Relaxed structures: P3121 Te(10-10) on I-42d AgAlSe2(101)

4 cells of Te(10-10) on 3 of AgAlSe2(101), with [2-42-3] along [1-3-1]; the film is strained by +4.3% and +0.4% in the plane and −3.3% along its normal. The learned potential PET-MAD placed the film on the substrate, for up to three pairs of terminations. DFT then relaxed up to 6 Å on each side of the interface, with the rest of the substrate held and the rest of the film rigid, and the same atoms of each slab alone.

The interface (Ag24Al24Se48Te72), relaxed in r2SCAN+rVV10:
168
Lattice="8.9642 6.2045 0 -8.9642 6.2045 0 0 0 56" pbc="T T F"
Se -7.383 6.733 7.026
Se -1.407 6.733 7.026
Se 4.569 6.733 7.026
Se -4.319 4.367 7.85
Se 1.657 4.367 7.85
Se -1.331 10.572 7.85
Al 2.615 2.254 8.134
Al -0.373 8.458 8.134
Al 5.603 8.458 8.134
Al -2.96 6.144 8.686
Al 3.016 6.144 8.686
Al 0.028 12.348 8.686
Se -1.349 1.885 9.273
Se -4.338 8.09 9.273
Se 1.639 8.09 9.273
Ag 0.173 3.979 9.979
Ag -2.815 10.183 9.979
Ag 3.161 10.183 9.979
Se -7.697 5.691 10.705
Se -1.721 5.691 10.705
Se 4.255 5.691 10.705
Ag -5.964 7.609 11.292
Ag 0.012 7.609 11.292
Ag 5.988 7.609 11.292
Se -4.482 3.408 12.196
Se 1.494 3.408 12.196
Se -1.494 9.613 12.196
Al -2.988 5.214 12.659
Al 2.988 5.214 12.659
Al 0 11.418 12.659
Se -1.276 0.92 13.314
Se -4.264 7.125 13.314
Se 1.712 7.125 13.314
Al 0 2.831 13.969
Al -2.988 9.036 13.969
Al 2.988 9.036 13.969
Se -1.494 4.637 14.432
Se 4.482 4.637 14.432
Se 1.494 10.842 14.432
Ag -5.976 6.653 15.278
Ag 0 6.653 15.278
Ag 5.976 6.653 15.278
Se 1.276 2.359 15.933
Se -1.712 8.564 15.933
Se 4.264 8.564 15.933
Ag -2.988 4.27 16.587
Ag 2.988 4.27 16.587
Ag 0 10.475 16.587
Se -4.482 6.286 17.433
Se 1.494 6.286 17.433
Se 7.47 6.286 17.433
Al 0 1.887 17.897
Al -2.988 8.092 17.897
Al 2.988 8.092 17.897
Se -1.276 3.798 18.552
Se 4.7 3.798 18.552
Se 1.712 10.003 18.552
Al -5.976 5.709 19.206
Al 0 5.709 19.206
Al 5.976 5.709 19.206
Se 1.494 1.311 19.67
Se -1.494 7.515 19.67
Se 4.482 7.515 19.67
Ag -2.988 3.326 20.516
Ag 2.988 3.326 20.516
Ag 0 9.531 20.516
Se -4.7 5.237 21.17
Se 1.276 5.237 21.17
Se 7.252 5.237 21.17
Ag 0.031 0.904 21.81
Ag 3.091 7.042 21.86
Ag -2.869 7.05 21.888
Se -1.453 2.924 22.637
Se -4.424 9.079 22.64
Se 1.552 9.088 22.567
Al -6.004 4.732 23.101
Al 6.021 4.696 23.143
Al 0.022 4.733 23.155
Se -7.324 6.608 23.814
Se -1.251 6.623 23.944
Se 4.702 6.56 23.865
Al -2.938 2.3 24.406
Al 3.019 2.292 24.409
Al 0.176 8.502 24.42
Se -4.349 4.24 24.741
Se 1.674 4.263 24.832
Se -1.278 10.424 24.856
Ag -3.11 6.404 25.829
Ag -0.059 0.306 25.891
Ag 3.439 6.231 26.231
Ag -3.126 9.375 26.186
Se 1.496 8.126 26.324
Se -2.036 1.904 26.526
Se -5.136 7.95 26.532
Ag 0.157 3.245 26.616
Ag 3.12 10.039 26.803
Te 5.568 5.689 28.097
Te -7.635 5.645 28.219
Te 1.055 5.852 28.188
Te -2.748 5.575 28.557
Te -0.413 9.843 29.227
Te -4.69 3.611 29.324
Te -0.157 3.533 29.446
Te 4.123 3.664 29.494
Te 5.852 7.644 30.245
Te 1.331 7.851 30.229
Te 1.524 1.455 30.341
Te -3.017 7.826 30.351
Te 3.71 5.658 31.976
Te 8.165 5.675 32.015
Te -5.266 5.659 32.088
Te -0.779 5.676 32.076
Te -2.522 3.606 33.039
Te 1.96 3.606 33.039
Te -2.522 9.811 33.039
Te 1.96 9.811 33.039
Te -0.819 1.533 34.034
Te -5.301 7.737 34.034
Te -0.819 7.737 34.034
Te 3.663 7.737 34.034
Te -7.527 5.673 35.786
Te -3.044 5.673 35.786
Te 1.438 5.673 35.786
Te 5.92 5.673 35.786
Te -4.763 3.606 36.778
Te -0.281 3.606 36.778
Te 4.201 3.606 36.778
Te -0.281 9.811 36.778
Te 1.422 1.533 37.774
Te -3.06 7.737 37.774
Te 1.422 7.737 37.774
Te 5.904 7.737 37.774
Te -5.285 5.673 39.526
Te -0.803 5.673 39.526
Te 3.679 5.673 39.526
Te 8.161 5.673 39.526
Te -2.522 3.606 40.518
Te 1.96 3.606 40.518
Te -2.522 9.811 40.518
Te 1.96 9.811 40.518
Te -0.819 1.533 41.513
Te -5.301 7.737 41.513
Te -0.819 7.737 41.513
Te 3.663 7.737 41.513
Te -7.527 5.673 43.265
Te -3.044 5.673 43.265
Te 1.438 5.673 43.265
Te 5.92 5.673 43.265
Te -4.763 3.606 44.257
Te -0.281 3.606 44.257
Te 4.201 3.606 44.257
Te -0.281 9.811 44.257
Te 1.442 1.545 45.222
Te -3.04 7.749 45.222
Te 1.442 7.749 45.222
Te 5.924 7.749 45.222
Te -5.272 5.679 47.051
Te -0.789 5.679 47.051
Te 3.693 5.679 47.051
Te 8.175 5.679 47.051
Te -2.515 3.623 48.103
Te 1.967 3.623 48.103
Te -2.515 9.827 48.103
Te 1.967 9.827 48.103
Te -0.858 1.559 48.975
Te -5.34 7.764 48.975
Te -0.858 7.764 48.975
Te 3.624 7.764 48.975

The strained slab of P3121 Te(10-10) alone (Te72), relaxed in r2SCAN+rVV10:
72
Lattice="8.9642 6.2045 0 -8.9642 6.2045 0 0 0 34.56" pbc="T T F"
Te -7.567 5.686 6.974
Te -3.085 5.686 6.974
Te 1.397 5.688 6.974
Te 5.878 5.686 6.976
Te -4.746 3.627 7.876
Te -0.263 3.628 7.876
Te 4.218 3.625 7.876
Te -0.264 9.832 7.877
Te 1.461 1.546 8.897
Te -3.019 7.75 8.898
Te 1.462 7.752 8.898
Te 5.945 7.752 8.898
Te -5.25 5.681 10.692
Te -0.768 5.681 10.693
Te 3.714 5.681 10.692
Te 8.196 5.681 10.693
Te -2.49 3.624 11.671
Te 1.993 3.624 11.671
Te -2.49 9.829 11.671
Te 1.992 9.829 11.671
Te -0.786 1.55 12.667
Te -5.268 7.755 12.667
Te -0.786 7.755 12.667
Te 3.696 7.755 12.667
Te -7.494 5.691 14.418
Te -3.012 5.691 14.418
Te 1.47 5.691 14.418
Te 5.952 5.691 14.418
Te -4.731 3.624 15.411
Te -0.249 3.624 15.411
Te 4.234 3.624 15.411
Te -0.249 9.829 15.411
Te 1.455 1.551 16.406
Te -3.027 7.755 16.406
Te 1.455 7.755 16.406
Te 5.937 7.755 16.406
Te -5.253 5.691 18.158
Te -0.771 5.691 18.158
Te 3.711 5.691 18.158
Te 8.193 5.691 18.158
Te -2.49 3.624 19.15
Te 1.993 3.624 19.15
Te -2.49 9.829 19.15
Te 1.992 9.829 19.15
Te -0.786 1.55 20.146
Te -5.268 7.755 20.146
Te -0.786 7.755 20.146
Te 3.696 7.755 20.146
Te -7.494 5.691 21.898
Te -3.012 5.691 21.898
Te 1.47 5.691 21.898
Te 5.952 5.691 21.898
Te -4.731 3.624 22.89
Te -0.249 3.624 22.89
Te 4.234 3.624 22.89
Te -0.249 9.829 22.89
Te 1.474 1.562 23.855
Te -3.008 7.767 23.855
Te 1.474 7.767 23.855
Te 5.956 7.767 23.855
Te -5.239 5.697 25.683
Te -0.757 5.697 25.683
Te 3.725 5.697 25.683
Te 8.207 5.697 25.683
Te -2.483 3.641 26.735
Te 1.999 3.641 26.735
Te -2.483 9.845 26.735
Te 1.999 9.845 26.735
Te -0.825 1.577 27.608
Te -5.307 7.782 27.608
Te -0.825 7.782 27.608
Te 3.657 7.782 27.608

The interface (Ag24Al24Se48Te72), relaxed in r2SCAN+rVV10:
168
Lattice="8.9642 6.2045 0 -8.9642 6.2045 0 0 0 56" pbc="T T F"
Se -2.108 2.917 6.912
Se 3.868 2.917 6.912
Se 0.88 9.122 6.912
Ag -0.241 1.438 7.508
Ag -3.229 7.642 7.508
Ag 2.747 7.642 7.508
Ag -0.334 4.197 8.286
Ag 5.642 4.197 8.286
Ag 2.654 10.402 8.286
Se -7.333 6.631 8.773
Se -1.357 6.631 8.773
Se 4.619 6.631 8.773
Al -2.907 2.38 9.057
Al 3.069 2.38 9.057
Al 0.081 8.584 9.057
Se -4.24 4.245 9.835
Se 1.736 4.245 9.835
Se -1.252 10.45 9.835
Al -2.987 6.187 10.48
Al 2.989 6.187 10.48
Al 0.001 12.392 10.48
Se -1.502 1.778 10.935
Se -4.49 7.982 10.935
Se 1.486 7.982 10.935
Ag 0 3.775 11.781
Ag -2.988 9.979 11.781
Ag 2.988 9.979 11.781
Se -7.688 5.686 12.435
Se -1.712 5.686 12.435
Se 4.264 5.686 12.435
Ag -5.976 7.597 13.09
Ag 0 7.597 13.09
Ag 5.976 7.597 13.09
Se -4.482 3.408 13.936
Se 1.494 3.408 13.936
Se -1.494 9.613 13.936
Al -2.988 5.214 14.399
Al 2.988 5.214 14.399
Al 0 11.418 14.399
Se -1.276 0.92 15.054
Se -4.264 7.125 15.054
Se 1.712 7.125 15.054
Al 0 2.831 15.709
Al -2.988 9.036 15.709
Al 2.988 9.036 15.709
Se -1.494 4.637 16.172
Se 4.482 4.637 16.172
Se 1.494 10.842 16.172
Ag -5.976 6.653 17.018
Ag 0 6.653 17.018
Ag 5.976 6.653 17.018
Se 1.276 2.359 17.673
Se -1.712 8.564 17.673
Se 4.264 8.564 17.673
Ag -2.988 4.27 18.328
Ag 2.988 4.27 18.328
Ag 0 10.475 18.328
Se -4.482 6.286 19.173
Se 1.494 6.286 19.173
Se 7.47 6.286 19.173
Al 0 1.887 19.637
Al -2.988 8.092 19.637
Al 2.988 8.092 19.637
Se -1.276 3.798 20.291
Se 4.7 3.798 20.291
Se 1.712 10.003 20.291
Al -5.976 5.709 20.946
Al 0 5.709 20.946
Al 5.976 5.709 20.946
Se 1.494 1.311 21.41
Se -1.494 7.515 21.41
Se 4.482 7.515 21.41
Ag 2.965 3.338 22.234
Ag -3.036 3.369 22.222
Ag 0.128 9.462 22.381
Se -4.756 5.211 22.935
Se 7.253 5.172 22.878
Se 1.324 5.302 22.885
Ag -3.037 7.133 23.521
Ag 0.156 0.708 23.614
Ag 3.137 7.11 23.648
Se -1.348 2.865 24.184
Se -4.524 9.167 24.397
Se 1.56 9.042 24.592
Al -0.009 4.779 24.791
Al 5.95 4.8 24.846
Al -5.941 4.729 24.971
Se -1.441 6.543 25.523
Se -7.292 6.552 25.71
Se 4.754 6.7 25.691
Al -2.859 2.448 25.93
Al 2.781 2.433 26.013
Al -0.342 8.579 25.975
Se 1.34 4.181 26.646
Se -4.181 4.314 26.579
Se -1.551 10.47 26.573
Te -0.846 2.003 28.102
Te -4.856 8.135 28.448
Te 3.714 8.311 28.447
Te -0.073 8.053 28.748
Te -2.11 6.128 29.333
Te -6.67 6.135 29.393
Te 6.586 6.21 29.443
Te 2.321 6.087 29.627
Te -0.617 3.995 30.247
Te -0.498 10.508 30.443
Te -4.994 4.125 30.451
Te 4.065 4.063 30.51
Te -2.702 1.981 32.074
Te 1.811 1.969 32.127
Te -2.664 8.149 32.176
Te 1.815 8.161 32.167
Te -4.413 6.109 33.144
Te 0.069 6.109 33.144
Te 4.551 6.109 33.144
Te 0.069 12.314 33.144
Te -2.71 4.036 34.14
Te 1.772 4.036 34.14
Te -2.71 10.24 34.14
Te 1.772 10.24 34.14
Te -0.454 1.972 35.891
Te -4.936 8.176 35.891
Te -0.454 8.176 35.891
Te 4.028 8.176 35.891
Te -6.655 6.109 36.884
Te -2.172 6.109 36.884
Te 2.31 6.109 36.884
Te 6.792 6.109 36.884
Te -4.951 4.036 37.879
Te -0.469 4.036 37.879
Te 4.013 4.036 37.879
Te -0.469 10.24 37.879
Te -2.695 1.972 39.631
Te 1.787 1.972 39.631
Te -2.695 8.176 39.631
Te 1.787 8.176 39.631
Te -4.413 6.109 40.623
Te 0.069 6.109 40.623
Te 4.551 6.109 40.623
Te 0.069 12.314 40.623
Te -2.71 4.036 41.619
Te 1.772 4.036 41.619
Te -2.71 10.24 41.619
Te 1.772 10.24 41.619
Te -0.454 1.972 43.37
Te -4.936 8.176 43.37
Te -0.454 8.176 43.37
Te 4.028 8.176 43.37
Te -6.655 6.109 44.363
Te -2.172 6.109 44.363
Te 2.31 6.109 44.363
Te 6.792 6.109 44.363
Te -4.932 4.048 45.327
Te -0.45 4.048 45.327
Te 4.032 4.048 45.327
Te -0.45 10.252 45.327
Te -2.681 1.977 47.156
Te 1.801 1.977 47.156
Te -2.681 8.182 47.156
Te 1.801 8.182 47.156
Te -4.407 6.126 48.208
Te 0.075 6.126 48.208
Te 4.557 6.126 48.208
Te 0.075 12.331 48.208
Te -2.749 4.062 49.081
Te 1.733 4.062 49.081
Te -2.749 10.267 49.081
Te 1.733 10.267 49.081
